Relaxed structures from a DFT study of Li on Al's site in Al2O3 (R-3c)

They can include metastable forms and reference structures, such as a clean host or a free molecule. Learned potentials proposed many of the starting structures, and made any amorphous part.

A periodic cell (Al75LiO114), relaxed in HSEsol:
190
Lattice="4.73 10.9236 -4.3021 7.0951 -9.5581 -4.3021 -11.8251 -1.3654 -4.3021" pbc="T T T"
O -0.711 -1.471 -11.831
O 1.737 0.163 -11.827
O -0.885 1.371 -11.824
Al -0.001 -0.009 -11.003
Al 0.001 -2.738 -10.509
Al -2.372 1.366 -10.496
Al 2.245 1.381 -10.428
O 3.305 0.047 -9.767
O -1.654 -5.329 -9.694
O -3.818 -4.087 -9.674
O 0.914 -4.103 -9.683
O -1.646 -2.825 -9.683
O 3.088 -2.836 -9.69
O -4.026 -1.253 -9.66
O 5.455 -1.264 -9.676
O 0.733 -1.235 -9.697
O -1.455 -0.003 -9.673
O 5.454 1.249 -9.713
O -4.021 1.254 -9.658
O 0.668 1.261 -9.661
O -1.647 2.838 -9.665
O 3.116 2.81 -9.724
O -3.811 4.089 -9.678
O 0.93 4.074 -9.69
O -1.632 5.333 -9.68
Al 2.373 -1.357 -8.864
Al 4.746 2.736 -8.862
Al -4.729 -5.453 -8.839
Al -0.011 -5.523 -8.844
Al -2.379 -1.363 -8.834
Al 7.107 -1.363 -8.837
Al -4.745 2.734 -8.834
Al -0.022 2.751 -8.819
Al -2.364 6.8 -8.845
Al -4.694 -8.196 -8.374
Al -2.351 -4.091 -8.36
Al 2.349 -4.099 -8.369
Al -0.022 0.001 -8.353
Al 4.744 0.015 -8.378
Al 9.465 0.006 -8.353
Al -2.382 4.082 -8.359
Al 2.365 4.106 -8.373
Al -4.719 8.194 -8.376
Al -4.753 0.004 -8.34
Li 0.145 -7.962 -8.218
O 3.812 -1.345 -7.555
O 1.648 -0.096 -7.558
O -5.454 3.986 -7.557
O -2.976 -8.343 -7.54
O -5.433 -6.73 -7.522
O -0.749 -6.588 -7.498
O -3.289 -5.454 -7.526
O 1.462 -5.461 -7.532
O -5.46 -4.209 -7.528
O -0.721 -4.153 -7.534
O 4.002 -4.199 -7.535
O -3.1 -2.613 -7.518
O 1.644 -2.601 -7.541
O 6.366 -2.608 -7.529
O -5.674 -1.351 -7.472
O -0.927 -1.353 -7.524
O 8.543 -1.358 -7.519
O -3.103 -0.113 -7.52
O 6.374 -0.102 -7.532
O -5.503 1.434 -7.469
O -0.736 1.481 -7.517
O 4.005 1.476 -7.545
O 8.753 1.48 -7.498
O -3.304 2.714 -7.52
O 1.448 2.732 -7.542
O 6.18 2.723 -7.529
O -0.735 3.981 -7.524
O 4.005 3.975 -7.541
O 8.752 3.984 -7.507
O -7.819 5.585 -7.534
O -3.092 5.563 -7.529
O 1.635 5.569 -7.528
O -5.642 6.835 -7.53
O -0.915 6.811 -7.528
O -3.07 8.069 -7.54
Al -7.084 -6.828 -6.689
Al -2.32 -6.807 -6.719
Al 2.371 -6.834 -6.697
Al -4.735 -2.737 -6.679
Al -0.001 -2.718 -6.699
Al 4.723 -2.725 -6.704
Al 9.46 -2.721 -6.687
Al -2.381 1.357 -6.677
Al 2.364 1.372 -6.693
Al 7.098 1.367 -6.678
Al -4.74 5.45 -6.695
Al 0.001 5.456 -6.689
Al 4.73 5.458 -6.704
Al -2.256 9.501 -6.717
Al -7.193 1.468 -6.649
Al 2.415 -9.528 -6.168
Al -4.716 -5.471 -6.215
Al -0.006 -5.455 -6.235
Al 4.733 -5.46 -6.211
Al -7.157 -1.467 -6.248
Al -2.383 -1.361 -6.2
Al 2.362 -1.361 -6.228
Al 7.092 -1.363 -6.208
Al -4.751 2.717 -6.199
Al -0.011 2.726 -6.204
Al 4.73 2.73 -6.222
Al -9.499 2.766 -6.236
Al -2.368 6.808 -6.216
Al 2.365 6.826 -6.216
Al 7.097 6.813 -6.218
O -8.628 1.39 -5.515
O 0.932 -6.823 -5.373
O 5.66 -6.824 -5.372
O -1.644 -5.574 -5.35
O 3.1 -5.571 -5.373
O 7.809 -5.567 -5.372
O -8.738 -4.001 -5.382
O -3.999 -3.987 -5.374
O 0.724 -3.979 -5.384
O 5.455 -3.978 -5.379
O -6.186 -2.77 -5.382
O -1.453 -2.72 -5.37
O 3.281 -2.728 -5.393
O -8.79 -1.523 -5.436
O -4.036 -1.46 -5.359
O 0.725 -1.47 -5.389
O 5.449 -1.467 -5.376
O -1.643 0.113 -5.376
O 3.085 0.117 -5.382
O -3.836 1.337 -5.36
O 0.915 1.362 -5.39
O 5.639 1.365 -5.372
O -6.371 2.634 -5.447
O -1.655 2.616 -5.373
O 3.088 2.617 -5.385
O -4.007 4.207 -5.384
O 0.715 4.212 -5.391
O 5.451 4.203 -5.384
O -1.451 5.459 -5.375
O 3.278 5.465 -5.397
O 0.721 6.72 -5.378
O 5.452 6.715 -5.385
O 3.093 8.3 -5.372
O 3.126 -8.073 -5.321
O 0.94 9.565 -5.346
O -6.62 -0.141 -4.992
Al -9.405 0.044 -4.655
Al 2.363 -4.101 -4.552
Al 2.356 4.104 -4.559
Al 4.759 -8.185 -4.52
Al -2.353 -4.098 -4.536
Al 0 0 -4.543
Al 4.718 0.009 -4.548
Al -2.376 4.097 -4.535
Al 4.733 8.19 -4.54
Al -4.699 0.004 -4.399
Al 2.381 -6.83 -4.061
Al -4.706 -2.758 -4.06
Al -0.001 -2.735 -4.073
Al 4.729 -2.742 -4.076
Al 2.363 1.378 -4.056
Al -0.011 5.469 -4.064
Al 4.725 5.476 -4.079
Al -2.359 1.366 -4.049
O -7.524 -0.173 -3.837
O 1.602 2.861 -3.276
O 3.779 4.138 -3.272
O 1.647 -5.356 -3.226
O -0.911 -4.099 -3.23
O 3.817 -4.102 -3.23
O -3.069 -2.856 -3.221
O 1.638 -2.854 -3.237
O -5.344 -1.317 -3.158
O -0.706 -1.26 -3.222
O 3.985 -1.272 -3.249
O -3.206 -0.021 -3.201
O 1.443 0.001 -3.238
O -5.305 1.217 -3.157
O -0.718 1.254 -3.227
O 4.016 1.255 -3.194
O -3.07 2.851 -3.218
O -0.919 4.107 -3.225
O 1.622 5.37 -3.233
Al -2.339 -1.383 -2.375
Al 2.33 -1.386 -2.406
Al -0.007 2.735 -2.4
Al 0.001 0.004 -1.912
O 0.907 -1.369 -1.071
O -1.622 -0.112 -1.053
O 0.73 1.481 -1.082

A periodic cell (Al75LiO114, charge -1, net moment 1 μB), relaxed in HSEsol:
190
Lattice="4.73 10.9236 -4.3021 7.0951 -9.5581 -4.3021 -11.8251 -1.3654 -4.3021" pbc="T T T"
O -0.727 -1.479 -11.828
O 1.64 0.111 -11.83
O -0.918 1.368 -11.833
Al -0.002 0.001 -10.998
Al -0.001 -2.734 -10.522
Al -2.362 1.367 -10.519
Al 2.362 1.369 -10.527
O -1.645 -5.349 -9.679
O -3.817 -4.084 -9.667
O 0.918 -4.1 -9.682
O -1.638 -2.843 -9.679
O 3.089 -2.832 -9.669
O -3.994 -1.25 -9.681
O 0.717 -1.255 -9.688
O 5.446 -1.253 -9.669
O -1.447 -0.001 -9.683
O 3.283 0.001 -9.686
O -3.999 1.257 -9.679
O 0.723 1.253 -9.687
O 5.452 1.256 -9.68
O -1.643 2.848 -9.686
O 3.089 2.842 -9.688
O -3.813 4.099 -9.679
O 0.915 4.099 -9.687
O -1.645 5.354 -9.677
Al -0.005 -5.47 -8.852
Al 2.348 -1.348 -8.867
Al -4.732 -5.456 -8.834
Al -2.359 -1.366 -8.838
Al 7.094 -1.367 -8.837
Al -4.731 2.733 -8.842
Al -0.001 2.734 -8.847
Al 4.726 2.735 -8.843
Al -2.368 6.832 -8.844
Al -4.729 -8.187 -8.376
Al -2.367 -4.1 -8.369
Al 2.365 -4.106 -8.374
Al -4.715 0.003 -8.359
Al 0.001 0.009 -8.36
Al 4.732 0.016 -8.369
Al 9.461 0.002 -8.367
Al -2.367 4.099 -8.365
Al 2.366 4.096 -8.368
Al -4.736 8.193 -8.376
O -0.744 1.486 -7.559
O 1.435 2.742 -7.555
O 4.021 3.994 -7.563
O -0.918 -9.559 -7.53
O -3.09 -8.304 -7.531
O -5.46 -6.714 -7.522
O -0.723 -6.718 -7.531
O -3.283 -5.456 -7.522
O 1.448 -5.465 -7.532
O -5.455 -4.21 -7.521
O -0.726 -4.216 -7.534
O 3.999 -4.2 -7.528
O -3.075 -2.621 -7.522
O 1.623 -2.636 -7.546
O 6.368 -2.616 -7.523
O -5.592 -1.385 -7.524
O -0.914 -1.366 -7.53
O 3.814 -1.351 -7.502
O 8.539 -1.353 -7.523
O -3.079 -0.111 -7.524
O 1.646 -0.124 -7.542
O 6.368 -0.11 -7.526
O -5.439 1.48 -7.527
O 3.998 1.467 -7.53
O 8.737 1.479 -7.53
O -3.281 2.736 -7.527
O 6.179 2.725 -7.532
O -5.458 3.985 -7.532
O -0.731 3.99 -7.533
O 8.735 3.984 -7.529
O -7.815 5.576 -7.527
O -3.093 5.576 -7.526
O 1.639 5.571 -7.531
O -5.644 6.826 -7.523
O -0.921 6.827 -7.525
O -3.091 8.08 -7.527
Al -7.098 -6.828 -6.691
Al -2.367 -6.827 -6.697
Al 2.369 -6.829 -6.695
Al -4.713 -2.737 -6.683
Al -0.027 -2.747 -6.69
Al 4.741 -2.739 -6.674
Al 9.459 -2.723 -6.694
Al -7.108 1.344 -6.718
Al -2.359 1.369 -6.688
Al 7.097 1.366 -6.688
Al -4.734 5.457 -6.698
Al -0.001 5.456 -6.686
Al 4.726 5.454 -6.692
Al -2.368 9.56 -6.697
Al 2.338 1.416 -6.633
Al 2.306 -1.454 -6.267
Al 2.366 -9.558 -6.212
Al -4.734 -5.464 -6.212
Al 0 -5.47 -6.217
Al 4.734 -5.466 -6.215
Al -2.355 -1.354 -6.201
Al 7.093 -1.359 -6.206
Al -7.091 -1.346 -6.203
Al -9.484 2.735 -6.234
Al -4.733 2.725 -6.216
Al 0.002 2.722 -6.217
Al 4.727 2.728 -6.214
Al -2.365 6.827 -6.213
Al 2.365 6.81 -6.201
Al 7.09 6.83 -6.214
O 3.199 -0.002 -5.535
O 0.896 1.337 -5.472
O 3.114 2.638 -5.456
O 3.093 -8.083 -5.377
O 0.923 -6.832 -5.384
O 5.645 -6.826 -5.378
O -1.644 -5.573 -5.383
O 3.09 -5.578 -5.38
O -8.735 -3.986 -5.38
O -4.007 -3.987 -5.373
O 0.719 -3.993 -5.382
O 5.45 -3.981 -5.372
O -6.175 -2.727 -5.373
O -1.451 -2.738 -5.38
O 3.271 -2.75 -5.388
O -8.737 -1.483 -5.372
O -3.995 -1.479 -5.364
O 0.72 -1.495 -5.387
O 5.453 -1.47 -5.363
O -6.353 0.111 -5.35
O -1.625 0.116 -5.373
O -8.538 1.366 -5.379
O -3.806 1.365 -5.376
O 5.664 1.362 -5.379
O -6.368 2.618 -5.378
O -1.641 2.624 -5.382
O -4.005 4.21 -5.38
O 0.716 4.21 -5.385
O 5.465 4.207 -5.386
O 3.279 5.443 -5.377
O -1.452 5.466 -5.376
O 0.717 6.719 -5.379
O 5.45 6.711 -5.378
O 3.081 8.294 -5.368
O 0.914 9.558 -5.375
O 7.807 -5.557 -5.345
Al -9.463 0.003 -4.56
Al 4.738 -8.196 -4.547
Al -2.365 -4.099 -4.533
Al 2.358 -4.108 -4.536
Al -4.72 0.002 -4.533
Al 0.079 0.042 -4.537
Al 4.767 0.032 -4.464
Al 2.365 3.997 -4.539
Al -2.359 4.098 -4.54
Al 4.727 8.186 -4.54
Al 2.367 -6.834 -4.064
Al -4.73 -2.732 -4.057
Al -0.005 -2.72 -4.053
Al 4.727 -2.728 -4.058
Al -7.093 1.362 -4.076
Al -2.347 1.357 -4.065
Al 0.021 5.456 -4.057
Al 4.713 5.45 -4.069
Li 2.343 1.434 -3.831
O 1.643 -5.358 -3.229
O -0.919 -4.1 -3.226
O 3.813 -4.099 -3.228
O -3.094 -2.851 -3.221
O 1.64 -2.861 -3.227
O -5.452 -1.258 -3.216
O -0.756 -1.273 -3.227
O 4.008 -1.262 -3.234
O 1.399 -0.087 -3.224
O -3.284 0.001 -3.222
O 4.114 1.213 -3.202
O -5.452 1.254 -3.221
O -0.72 1.261 -3.23
O -3.088 2.841 -3.23
O 1.599 2.964 -3.189
O -0.932 4.11 -3.222
O 3.822 4.093 -3.229
O 1.644 5.402 -3.226
Al -2.367 -1.372 -2.39
Al 2.356 -1.352 -2.41
Al 0.019 2.736 -2.407
Al 0.016 -0.016 -1.937
O 0.912 -1.38 -1.055
O -1.637 -0.117 -1.077
O 0.721 1.476 -1.076

A periodic cell (Al75LiO114, charge -2), relaxed in HSEsol:
190
Lattice="4.73 10.9236 -4.3021 7.0951 -9.5581 -4.3021 -11.8251 -1.3654 -4.3021" pbc="T T T"
O -0.73 -1.478 -11.823
O 1.64 0.111 -11.831
O -0.919 1.368 -11.831
Al 0 0.001 -10.993
Al 0.001 -2.731 -10.516
Al -2.363 1.367 -10.517
Al 2.364 1.365 -10.525
O -1.646 -5.348 -9.676
O -3.817 -4.083 -9.666
O 0.914 -4.101 -9.68
O -1.639 -2.84 -9.677
O 3.082 -2.846 -9.687
O -3.998 -1.252 -9.682
O 0.723 -1.256 -9.684
O 5.455 -1.252 -9.685
O -1.448 -0.002 -9.685
O 3.283 -0.001 -9.691
O -3.999 1.256 -9.68
O 0.722 1.253 -9.691
O 5.456 1.254 -9.684
O -1.641 2.85 -9.687
O 3.089 2.844 -9.691
O -3.813 4.099 -9.682
O 0.915 4.098 -9.684
O -1.644 5.355 -9.68
Al -4.734 -5.455 -8.837
Al -0.005 -5.469 -8.847
Al -2.363 -1.361 -8.836
Al 2.363 -1.36 -8.84
Al 7.089 -1.366 -8.836
Al -4.731 2.728 -8.844
Al 0.005 2.729 -8.84
Al 4.725 2.727 -8.84
Al -2.369 6.834 -8.847
Al -4.728 -8.188 -8.378
Al -2.363 -4.097 -8.364
Al 2.364 -4.097 -8.368
Al -4.745 -0.015 -8.359
Al 0.012 0.008 -8.355
Al 4.716 0.007 -8.355
Al 9.459 0.002 -8.364
Al -2.366 4.097 -8.368
Al 2.365 4.081 -8.355
Al -4.736 8.193 -8.378
O 3.82 -1.395 -7.568
O -0.753 1.485 -7.568
O 4.027 4.005 -7.568
O -0.917 -9.559 -7.529
O -3.089 -8.304 -7.529
O -5.458 -6.715 -7.522
O -0.722 -6.716 -7.529
O -3.281 -5.457 -7.521
O 1.449 -5.464 -7.531
O -5.453 -4.213 -7.524
O -0.721 -4.209 -7.529
O 4.002 -4.211 -7.531
O -3.076 -2.622 -7.522
O 1.637 -2.629 -7.535
O 6.372 -2.619 -7.527
O -5.605 -1.393 -7.525
O -0.915 -1.364 -7.529
O 8.538 -1.353 -7.522
O -3.089 -0.113 -7.527
O 1.645 -0.119 -7.545
O 6.367 -0.11 -7.529
O -5.442 1.483 -7.527
O 4.009 1.485 -7.545
O 8.734 1.48 -7.529
O -3.283 2.735 -7.531
O 1.439 2.73 -7.545
O 6.187 2.733 -7.535
O -5.458 3.987 -7.533
O -0.731 3.992 -7.535
O 8.736 3.987 -7.531
O -7.816 5.577 -7.524
O -3.092 5.572 -7.531
O 1.641 5.57 -7.529
O -5.647 6.824 -7.522
O -0.92 6.824 -7.529
O -3.091 8.079 -7.529
Al -7.098 -6.824 -6.695
Al -2.365 -6.829 -6.691
Al 2.369 -6.828 -6.695
Al -4.721 -2.733 -6.691
Al 0.004 -2.729 -6.685
Al 4.728 -2.727 -6.692
Al 9.456 -2.722 -6.691
Al -7.112 1.343 -6.717
Al -2.362 1.365 -6.692
Al 7.091 1.368 -6.685
Al -4.733 5.458 -6.695
Al -0.001 5.457 -6.685
Al 4.727 5.458 -6.692
Al -2.367 9.558 -6.691
Al 2.364 1.365 -6.554
Al 2.364 -9.557 -6.214
Al -4.732 -5.463 -6.214
Al 0 -5.465 -6.215
Al 4.738 -5.463 -6.218
Al -2.352 -1.357 -6.201
Al 2.368 -1.36 -6.222
Al 7.081 -1.358 -6.201
Al -7.085 -1.347 -6.235
Al -9.482 2.73 -6.235
Al -4.736 2.724 -6.218
Al 0.003 2.725 -6.222
Al 4.723 2.73 -6.222
Al -2.368 6.828 -6.215
Al 2.365 6.811 -6.201
Al 7.091 6.835 -6.218
O 3.119 0.057 -5.461
O 0.854 1.366 -5.461
O 3.12 2.673 -5.461
O 3.094 -8.082 -5.378
O 0.923 -6.831 -5.385
O 5.644 -6.825 -5.376
O -1.644 -5.573 -5.383
O 3.091 -5.575 -5.38
O -8.738 -3.988 -5.376
O -4.006 -3.988 -5.374
O 0.722 -3.993 -5.378
O 5.453 -3.982 -5.378
O -6.174 -2.728 -5.374
O -1.451 -2.74 -5.38
O 3.279 -2.744 -5.388
O -8.735 -1.484 -5.371
O -3.993 -1.481 -5.364
O 0.719 -1.492 -5.383
O 5.445 -1.47 -5.373
O -1.631 0.115 -5.373
O -8.539 1.37 -5.371
O -3.811 1.364 -5.378
O 5.661 1.369 -5.384
O -6.368 2.62 -5.376
O -1.652 2.628 -5.388
O -4.009 4.206 -5.38
O 0.713 4.218 -5.384
O 5.466 4.212 -5.388
O -1.455 5.467 -5.378
O 3.28 5.451 -5.373
O 0.717 6.722 -5.38
O 5.451 6.714 -5.378
O 3.078 8.294 -5.364
O 0.913 9.559 -5.375
O 7.809 -5.557 -5.347
O -6.352 0.112 -5.347
Al -9.461 0 -4.563
Al 4.737 -8.193 -4.545
Al -2.363 -4.101 -4.534
Al 2.363 -4.095 -4.542
Al -4.723 0 -4.535
Al 0.088 0.048 -4.535
Al 4.643 0.052 -4.535
Al 2.362 3.995 -4.535
Al -2.363 4.096 -4.542
Al 4.725 8.186 -4.535
Al 2.365 -6.828 -4.066
Al -4.732 -2.733 -4.062
Al -0.006 -2.711 -4.057
Al 4.729 -2.711 -4.069
Al -7.093 1.36 -4.076
Al -2.348 1.356 -4.069
Al 0.019 5.456 -4.057
Al 4.713 5.451 -4.069
Li 2.364 1.365 -3.919
O 1.645 -5.353 -3.229
O -0.919 -4.096 -3.225
O 3.816 -4.095 -3.231
O -3.098 -2.853 -3.22
O 1.639 -2.857 -3.225
O -5.451 -1.258 -3.219
O -0.769 -1.277 -3.223
O 4.004 -1.266 -3.222
O 1.369 -0.082 -3.191
O -3.287 0.001 -3.222
O 4.116 1.227 -3.191
O -5.452 1.256 -3.22
O -0.734 1.261 -3.222
O -3.09 2.838 -3.231
O 1.609 2.951 -3.191
O -0.929 4.104 -3.225
O 3.824 4.101 -3.222
O 1.643 5.4 -3.223
Al -2.372 -1.373 -2.389
Al 2.353 -1.341 -2.415
Al 0.027 2.728 -2.415
Al 0.01 -0.019 -1.933
O -1.642 -0.117 -1.072
O 0.716 1.478 -1.069
O 0.907 -1.383 -1.045
